Relaxed surfaces of GeBi4S8 (F-43m)

Miller indices refer to the conventional cell with roughly a = 11.4 Å. A slab's termination, or an adsorbate's site, needn't be the most stable one. Unless it was free, the lattice is the bulk crystal's, which may come from another functional.

A (100) slab (8 Bi, 2 Ge and 16 S atoms), relaxed in r2SCAN:
26
Lattice="8.0081 0 0 0 8.0081 0 0 0 22.8203" pbc="T T F"
S 1.852 0 7.227
S 6.157 0 7.227
Bi 0 2.006 7.313
S 2.184 4.004 7.335
S 5.824 4.004 7.335
Bi 0 6.003 7.313
Ge 4.004 4.004 8.606
Bi 1.958 0 9.868
Bi 6.05 0 9.868
S 0 1.905 9.882
S 4.004 2.177 9.945
S 4.004 5.831 9.945
S 0 6.103 9.882
S 1.827 0 12.876
S 6.181 0 12.876
S 2.099 4.004 12.938
S 5.909 4.004 12.938
Bi 4.004 2.046 12.952
Bi 4.004 5.962 12.952
Ge 0 0 14.214
S 0 1.82 15.485
Bi 1.998 4.004 15.508
Bi 6.01 4.004 15.508
S 0 6.188 15.485
S 4.004 2.153 15.593
S 4.004 5.856 15.593

A (310) slab (24 Bi, 6 Ge and 48 S atoms), relaxed in r2SCAN:
78
Lattice="11.3252 0 0 0 17.9068 0 0 0 26.8257" pbc="T T F"
S 7.014 6.482 7.19
Bi 3.79 6.537 7.395
S 1.173 6.572 7.357
Bi 7.107 8.944 8.112
S 4.263 8.949 8.151
S 9.963 8.958 8.201
Ge 11.247 7.329 9.027
S 1.285 11.781 9.028
Bi 9.847 11.744 9.104
S 6.934 11.742 9.171
Bi 7.284 5.607 9.588
S 4.273 5.544 9.708
S 10.023 5.61 9.79
S 10.023 14.332 9.904
S 4.355 14.167 9.961
Bi 1.455 14.309 9.963
S 7.055 8.024 10.558
Bi 4.286 8.003 10.696
S 1.268 8.064 10.692
Ge 5.638 12.551 10.779
S 6.988 17.02 10.795
Bi 4.192 17.01 10.903
S 1.346 17.131 10.944
Bi 1.379 10.872 11.515
S 9.968 10.939 11.545
S 4.379 10.878 11.625
Bi 7.156 1.619 11.689
S 10.117 1.606 11.717
S 4.413 1.695 11.668
S 1.366 13.48 12.4
Bi 9.98 13.527 12.417
S 7.034 4.536 12.546
S 6.943 13.349 12.452
Ge 0.123 0.042 12.613
Bi 10.034 4.315 12.587
S 1.426 4.49 12.683
Bi 6.981 16.142 13.293
S 4.436 6.964 13.404
S 4.32 16.264 13.351
S 10.098 16.315 13.422
S 9.983 7.014 13.474
Bi 1.319 7.136 13.533
S 7.089 0.882 14.143
Bi 4.371 1.057 14.239
Ge 5.786 5.33 14.213
S 1.371 0.836 14.28
Bi 4.318 9.751 14.409
S 7.028 9.799 14.426
S 1.28 9.93 14.373
Bi 1.494 3.753 15.137
S 4.454 3.766 15.108
S 10.075 3.677 15.158
S 10.041 12.401 15.2
S 4.306 12.339 15.281
Bi 7.042 12.407 15.311
S 7.009 6.148 15.882
Bi 9.854 6.268 15.923
S 1.325 6.259 16.031
Ge 11.301 10.727 16.047
S 6.93 15.215 16.134
Bi 9.948 15.276 16.13
S 1.392 15.255 16.268
S 4.361 8.947 16.922
Bi 7.117 8.97 16.863
S 10.018 9.111 16.865
S 4.36 17.668 17.036
S 9.936 17.735 17.118
Bi 1.621 17.672 17.237
S 1.272 11.537 17.655
Bi 4.184 11.535 17.722
S 6.948 11.497 17.798
Ge 5.585 15.949 17.798
S 4.3 14.321 18.625
Bi 1.444 14.335 18.714
S 9.926 14.33 18.675
Bi 9.452 16.742 19.431
S 6.835 16.707 19.468
S 1.351 16.796 19.635

A (210) slab (20 Bi, 5 Ge and 40 S atoms), relaxed in r2SCAN:
65
Lattice="11.3252 0 0 -5.6626 12.662 0 0 0 28.2089" pbc="T T F"
S 6.999 7.12 7.222
S 1.177 7.204 7.379
Bi 3.794 7.166 7.437
Bi -4.197 9.444 8.472
S 4.263 9.448 8.538
S -1.359 9.456 8.529
Ge -0.078 7.73 9.131
Bi 7.248 5.936 9.476
S -1.32 5.93 9.626
S 4.272 5.863 9.59
Bi -1.464 12.086 9.837
S 1.318 12.075 9.772
S -4.36 12.044 9.903
S 7.057 8.2 10.767
S 1.273 8.24 10.875
Bi 4.289 8.181 10.909
S 10.06 1.665 11.008
Bi 7.212 1.754 11.002
S 4.41 1.876 10.953
Ge 5.674 12.608 11.622
S -1.352 10.956 12.147
Bi -1.326 4.426 12.244
Bi 1.362 10.852 12.15
S 4.4 10.851 12.234
S 1.361 4.481 12.288
S 7.019 4.525 12.322
S 7.052 0.686 13.333
Bi 4.331 0.777 13.335
S 1.3 0.548 13.371
S -1.316 6.825 13.511
S 4.456 6.762 13.51
Bi 1.328 6.863 13.532
Ge 5.818 5.065 14.104
S -1.316 3.305 14.698
Bi 1.328 3.266 14.677
S 4.456 3.368 14.699
S 1.3 9.581 14.838
Bi 4.331 9.353 14.873
S 7.052 9.444 14.876
S 1.361 5.649 15.921
S 7.019 5.605 15.887
Bi -1.326 5.704 15.965
S -1.263 11.941 15.975
S 4.311 11.836 16.062
Bi -4.301 11.939 16.059
Ge 0.011 10.184 16.586
Bi 7.212 8.376 17.207
S -1.265 8.465 17.201
S 1.273 1.89 17.334
Bi 4.289 1.949 17.3
S 4.41 8.254 17.256
S 7.057 1.929 17.442
S 1.303 10.747 18.306
S -4.344 10.717 18.436
Bi 4.198 10.706 18.372
S -1.32 4.2 18.583
S 4.272 4.267 18.619
Bi 7.248 4.194 18.733
Ge -0.078 2.4 19.077
S 4.263 0.681 19.671
Bi 7.128 0.686 19.737
S 9.966 0.674 19.68
S 1.177 2.926 20.83
Bi 3.794 2.964 20.772
S 6.999 3.009 20.987

A (110) slab (12 Bi, 3 Ge and 24 S atoms), relaxed in r2SCAN:
39
Lattice="8.0081 0 0 0 11.3252 0 0 0 26.2833" pbc="T T F"
S 0 4.272 7.225
Bi 0 7.528 7.442
S 0 10.132 7.368
S 1.845 1.315 9.135
S 6.163 1.315 9.135
Bi 1.805 4.084 9.066
Bi 6.203 4.084 9.066
S 1.859 7.036 9.143
S 6.149 7.036 9.143
Ge 0 0.045 9.211
S 0 4.247 10.938
S 0 10.035 11.025
Bi 0 7.051 11.057
Bi 4.004 1.341 11.203
S 4.004 9.978 11.233
S 4.004 4.343 11.279
S 2.123 1.311 13.142
S 5.885 1.311 13.142
Ge 4.004 5.559 13.142
S 2.161 6.859 13.142
S 5.847 6.859 13.142
Bi 2.118 9.983 13.142
Bi 5.89 9.983 13.142
S 4.004 4.343 15.004
Bi 4.004 1.341 15.08
S 4.004 9.978 15.05
Bi 0 7.051 15.226
S 0 4.247 15.346
S 0 10.035 15.258
Ge 0 0.045 17.072
S 1.845 1.315 17.148
S 6.163 1.315 17.148
S 1.859 7.036 17.141
S 6.149 7.036 17.141
Bi 1.805 4.084 17.217
Bi 6.203 4.084 17.217
Bi 0 7.528 18.841
S 0 10.132 18.915
S 0 4.272 19.058

A (111) slab (8 Bi, 2 Ge and 16 S atoms), relaxed in r2SCAN with the first 10 atoms held:
26
Lattice="8.0081 0 0 -4.0041 6.9353 0 0 0 26.6042" pbc="T T F"
S 0 4.624 11.877
S 1.825 1.053 12.091
S 6.184 1.053 12.091
S 4.004 4.828 12.091
Ge 0 0 12.836
Bi 4.004 2.312 13.769
S 0 0 15.07
S 4.004 0.133 15.335
S 2.118 3.401 15.335
S 5.891 3.401 15.335
Bi 0 4.624 7.361
S 0 2.451 8.702
S -1.881 5.71 8.702
S 1.881 5.71 8.702
S 4.004 2.312 8.883
Bi -1.953 3.496 10.378
Bi 1.953 3.496 10.378
Bi 0 6.879 10.378
Bi 2.095 1.21 16.889
Bi 5.913 1.21 16.889
Bi 4.004 4.516 16.889
S 4.004 2.312 18.416
Ge 0 4.624 18.48
S 0 2.502 18.634
S -1.837 5.684 18.634
S 1.837 5.684 18.634
